Relaxed structures: I-4 Ni3P(110) on Fm-3m RaF2(110)

2 cells of Ni3P(110) on 2 of RaF2(110), with [001] along [1-10]; the film is strained by +4.1% and +1.6% in the plane and −2.4% along its normal. The learned potential PET-MAD placed the film on the substrate, for up to three pairs of terminations. DFT then relaxed up to 6 Å on each side of the interface, with the rest of the substrate held and the rest of the film rigid, and the same atoms of each slab alone.

The slab of Fm-3m RaF2(110) alone (36 F and 18 Ra atoms), relaxed in r2SCAN+rVV10:
54
Lattice="4.4937 0 0 0 12.7102 0 0 0 32" pbc="T T F"
Ra 4.465 0.005 6.914
Ra 4.465 6.361 6.914
F 2.222 1.486 7.01
F 2.223 4.889 7.041
F 2.222 7.841 7.01
F 2.223 11.245 7.041
Ra 2.24 3.18 9.088
Ra 2.24 9.535 9.088
F 4.49 1.546 9.157
F 4.49 4.803 9.165
F 4.49 7.901 9.157
F 4.49 11.158 9.165
Ra 0 0 11.477
F 2.247 1.589 11.477
F 2.247 4.766 11.477
Ra 0 6.355 11.477
F 2.247 7.944 11.477
F 2.247 11.121 11.477
F 0 1.589 13.724
Ra 2.247 3.178 13.724
F 0 4.766 13.724
F 0 7.944 13.724
Ra 2.247 9.533 13.724
F 0 11.121 13.724
Ra 0 0 15.97
F 2.247 1.589 15.97
F 2.247 4.766 15.97
Ra 0 6.355 15.97
F 2.247 7.944 15.97
F 2.247 11.121 15.97
F 0 1.589 18.217
Ra 2.247 3.178 18.217
F 0 4.766 18.217
F 0 7.944 18.217
Ra 2.247 9.533 18.217
F 0 11.121 18.217
Ra 0.001 0 20.458
F 2.249 1.588 20.483
F 2.25 4.766 20.482
Ra 0.002 6.356 20.459
F 2.249 7.945 20.484
F 2.249 11.119 20.483
F 0.004 1.573 22.73
F 0.004 4.785 22.729
F 0.003 7.927 22.731
F 0.004 11.141 22.73
Ra 2.25 3.179 22.788
Ra 2.25 9.535 22.791
Ra 0.008 0.006 24.861
F 2.253 1.478 24.896
F 2.25 4.887 24.891
Ra 0.003 6.356 24.861
F 2.249 7.83 24.898
F 2.253 11.245 24.893

The strained slab of I-4 Ni3P(110) alone (48 Ni and 16 P atoms), relaxed in r2SCAN+rVV10:
64
Lattice="4.4937 0 0 0 12.7102 0 0 0 24" pbc="T T F"
Ni 1.347 0.498 6.828
Ni 0.307 2.965 6.794
Ni 3.593 6.854 6.828
Ni 2.553 9.32 6.794
P 2.508 2.307 6.92
P 0.261 8.662 6.92
Ni 2.456 4.51 7.017
Ni 0.208 10.865 7.016
P 0.233 5.086 7.262
P 2.479 11.441 7.262
Ni 3.67 0.572 7.698
Ni 1.422 6.927 7.698
Ni 3.49 3.132 8.759
Ni 1.242 9.488 8.759
Ni 1.204 1.88 8.851
Ni 3.45 8.235 8.852
Ni 3.5 5.769 9.091
Ni 1.253 12.124 9.091
Ni 1.24 4.529 9.203
Ni 3.486 10.885 9.203
Ni 3.585 0.812 10.123
Ni 1.339 7.168 10.124
P 2.338 2.714 10.461
P 0.091 9.069 10.461
P 0.247 5.451 10.943
P 2.494 11.806 10.943
Ni 0.105 3.112 10.985
Ni 2.352 9.467 10.985
Ni 1.287 0.929 11.329
Ni 2.553 4.864 11.317
Ni 3.534 7.284 11.329
Ni 0.306 11.219 11.317
Ni 2.553 2.736 12.631
Ni 0.306 9.091 12.631
Ni 3.523 0.293 12.703
Ni 1.276 6.648 12.703
P 0.25 2.126 13.021
Ni 0.09 4.463 13.005
P 2.497 8.482 13.021
Ni 2.337 10.818 13.005
P 2.311 4.841 13.538
P 0.064 11.196 13.538
Ni 1.322 0.394 13.856
Ni 3.569 6.749 13.856
Ni 1.251 3.05 14.765
Ni 3.498 9.405 14.765
Ni 3.519 1.836 14.891
Ni 1.272 8.191 14.891
Ni 1.214 5.729 15.149
Ni 3.461 12.084 15.149
Ni 3.5 4.467 15.233
Ni 1.253 10.822 15.233
Ni 1.424 0.668 16.275
Ni 3.671 7.023 16.275
P 0.231 2.517 16.713
P 2.478 8.872 16.713
Ni 2.46 3.067 16.977
Ni 0.213 9.423 16.977
P 2.52 5.278 17.069
P 0.273 11.633 17.069
Ni 3.605 0.736 17.173
Ni 0.327 4.641 17.209
Ni 1.359 7.091 17.173
Ni 2.573 10.996 17.209
